Relaxed structures from a DFT study of CH3 adsorbed on Si-terminated ZrSi2(021) (axes c < a < b)

They can include metastable forms and reference structures, such as a clean host or a free molecule. Learned potentials proposed many of the starting structures, and made any amorphous part.

A slab (CH3Si36Zr18), relaxed in rev-vdW-DF2 with the first 30 atoms held:
58
Lattice="9.9472 0 0 -3.7619 9.2084 0 0 0 25" pbc="T T F"
Si 2.498 0.55 6
Si 4.559 3.619 6
Si 6.621 6.689 6
Si 7.399 1.712 6.352
Si -0.487 4.781 6.352
Si 1.575 7.851 6.352
Zr 9.669 0.187 7.045
Zr 1.783 3.256 7.045
Zr 3.845 6.326 7.045
Zr 4.782 1.242 7.301
Zr 6.844 4.311 7.301
Zr -1.041 7.381 7.301
Si -0.833 2.787 7.994
Si 1.229 5.856 7.994
Si 3.291 8.926 7.994
Si 2.007 0.879 8.345
Si 4.068 3.949 8.345
Si 6.13 7.018 8.345
Si 5.917 2.707 9.291
Si -1.969 5.777 9.291
Si 0.093 8.846 9.291
Si 8.756 0.8 9.642
Si 0.871 3.869 9.642
Si 2.932 6.939 9.642
Zr 3.141 2.345 10.335
Zr 5.202 5.414 10.335
Zr -2.683 8.484 10.335
Zr 6.14 0.33 10.591
Zr 8.202 3.4 10.591
Zr 0.316 6.469 10.591
Si 0.505 1.888 11.259
Si 2.578 4.961 11.273
Si 4.629 8.015 11.273
Si -0.397 9.175 11.645
Si 5.409 3.057 11.663
Si -2.484 6.115 11.663
Si 7.242 1.82 12.583
Si -0.646 4.885 12.583
Si 1.417 7.957 12.595
Si 2.284 2.956 13.001
Si 4.343 5.991 13.012
Si -3.573 9.046 13.001
Zr 4.592 1.386 13.632
Zr 6.639 4.449 13.648
Zr -1.247 7.503 13.632
Zr -0.381 2.483 13.823
Zr 1.684 5.553 13.863
Zr 3.743 8.619 13.862
Si 1.886 0.961 14.398
Si 3.905 4.074 14.549
Si 5.952 7.122 14.549
Si 7.042 1.945 14.921
Si -0.837 5.023 14.921
Si 1.21 8.096 14.933
C 1.037 1.533 16.033
H 0.101 2.162 16.026
H 0.751 0.64 16.608
H 1.757 2.136 16.606

A slab (CH3Si36Zr18), relaxed in rev-vdW-DF2 with the first 30 atoms held:
58
Lattice="9.9472 0 0 -3.7619 9.2084 0 0 0 25" pbc="T T F"
Si 2.498 0.55 6
Si 4.559 3.619 6
Si 6.621 6.689 6
Si 7.399 1.712 6.352
Si -0.487 4.781 6.352
Si 1.575 7.851 6.352
Zr 9.669 0.187 7.045
Zr 1.783 3.256 7.045
Zr 3.845 6.326 7.045
Zr 4.782 1.242 7.301
Zr 6.844 4.311 7.301
Zr -1.041 7.381 7.301
Si -0.833 2.787 7.994
Si 1.229 5.856 7.994
Si 3.291 8.926 7.994
Si 2.007 0.879 8.345
Si 4.068 3.949 8.345
Si 6.13 7.018 8.345
Si 5.917 2.707 9.291
Si -1.969 5.777 9.291
Si 0.093 8.846 9.291
Si 8.756 0.8 9.642
Si 0.871 3.869 9.642
Si 2.932 6.939 9.642
Zr 3.141 2.345 10.335
Zr 5.202 5.414 10.335
Zr -2.683 8.484 10.335
Zr 6.14 0.33 10.591
Zr 8.202 3.4 10.591
Zr 0.316 6.469 10.591
Si 0.505 1.888 11.26
Si 2.578 4.961 11.273
Si 4.629 8.015 11.273
Si -0.396 9.175 11.645
Si 5.409 3.056 11.663
Si -2.484 6.114 11.663
Si 7.243 1.82 12.583
Si -0.645 4.884 12.583
Si 1.418 7.956 12.595
Si 2.284 2.956 13.001
Si 4.343 5.991 13.012
Si -3.573 9.045 13.001
Zr 4.592 1.386 13.632
Zr 6.64 4.449 13.648
Zr -1.246 7.502 13.632
Zr -0.38 2.483 13.824
Zr 1.684 5.553 13.863
Zr 3.743 8.619 13.863
Si 1.886 0.96 14.396
Si 3.905 4.074 14.549
Si 5.952 7.122 14.549
Si 7.042 1.945 14.922
Si -0.837 5.023 14.922
Si 1.211 8.095 14.933
C 1.036 1.528 16.032
H 0.107 2.166 16.024
H 0.742 0.633 16.6
H 1.76 2.121 16.611

A slab (CH3Si36Zr18), relaxed in rev-vdW-DF2 with the first 30 atoms held:
58
Lattice="9.9472 0 0 -3.7619 9.2084 0 0 0 25" pbc="T T F"
Si 2.498 0.55 6
Si 4.559 3.619 6
Si 6.621 6.689 6
Si 7.399 1.712 6.352
Si -0.487 4.781 6.352
Si 1.575 7.851 6.352
Zr 9.669 0.187 7.045
Zr 1.783 3.256 7.045
Zr 3.845 6.326 7.045
Zr 4.782 1.242 7.301
Zr 6.844 4.311 7.301
Zr -1.041 7.381 7.301
Si -0.833 2.787 7.994
Si 1.229 5.856 7.994
Si 3.291 8.926 7.994
Si 2.007 0.879 8.345
Si 4.068 3.949 8.345
Si 6.13 7.018 8.345
Si 5.917 2.707 9.291
Si -1.969 5.777 9.291
Si 0.093 8.846 9.291
Si 8.756 0.8 9.642
Si 0.871 3.869 9.642
Si 2.932 6.939 9.642
Zr 3.141 2.345 10.335
Zr 5.202 5.414 10.335
Zr -2.683 8.484 10.335
Zr 6.14 0.33 10.591
Zr 8.202 3.4 10.591
Zr 0.316 6.469 10.591
Si 0.516 1.882 11.275
Si 2.574 4.953 11.272
Si 4.638 8.019 11.275
Si 5.399 3.055 11.683
Si -2.487 6.135 11.658
Si -0.435 9.19 11.658
Si 7.258 1.806 12.578
Si -0.669 4.907 12.598
Si 1.389 7.972 12.598
Si 2.245 2.951 12.991
Si 4.302 6.014 12.99
Si -3.569 9.078 12.994
Zr 4.521 1.386 13.641
Zr 6.612 4.499 13.642
Zr -1.275 7.538 13.655
Zr -0.392 2.501 13.84
Zr 3.721 8.625 13.84
Zr 1.655 5.569 13.859
Si 1.836 1.019 14.498
Si 3.851 4.095 14.532
Si 5.936 7.123 14.498
Si 6.848 2.081 14.915
Si -0.871 5.027 14.941
Si 1.203 8.113 14.941
H 8.33 0.027 15.881
C 8.23 1.151 15.907
H 9.308 1.485 15.883
H 7.928 1.352 16.95
